Relaxed structures: CuGa2 with Ag on 1 of 7 Cu sites and Sb on 3 of 14 Ga sites

The cell and atoms relaxed within their starting symmetry. The learned potential PET-MAD chose the sites of any additives.

The crystal (AgCu6Ga11Sb3), relaxed in r2SCAN:
21
Lattice="6.9711 -0.2865 -0.0225 1.1456 6.9995 -0.0793 2.5182 2.0645 7.5133" pbc="T T T"
Ga 4.367 1.461 0.301
Sb 7.719 4.23 0.798
Cu 5.666 5.94 1.285
Sb 1.773 0.891 1.658
Ga 4.956 3.409 1.782
Cu 3.227 5.245 2.011
Ga 7.249 7.166 2.726
Ga 1.921 3.277 3.032
Cu 6.656 4.667 3.336
Ga 4.727 6.47 3.645
Ga 5.908 2.336 4.097
Cu 4.052 4.077 4.137
Ga 8.867 5.529 4.282
Ga 3.227 1.696 4.884
Cu 7.821 3.397 5.314
Ga 8.759 7.814 5.403
Ga 5.847 4.954 5.739
Ga 2.912 4.701 6.431
Cu 4.664 2.916 6.488
Sb 6.468 7.336 6.873
Ag 9.046 2.041 7.391
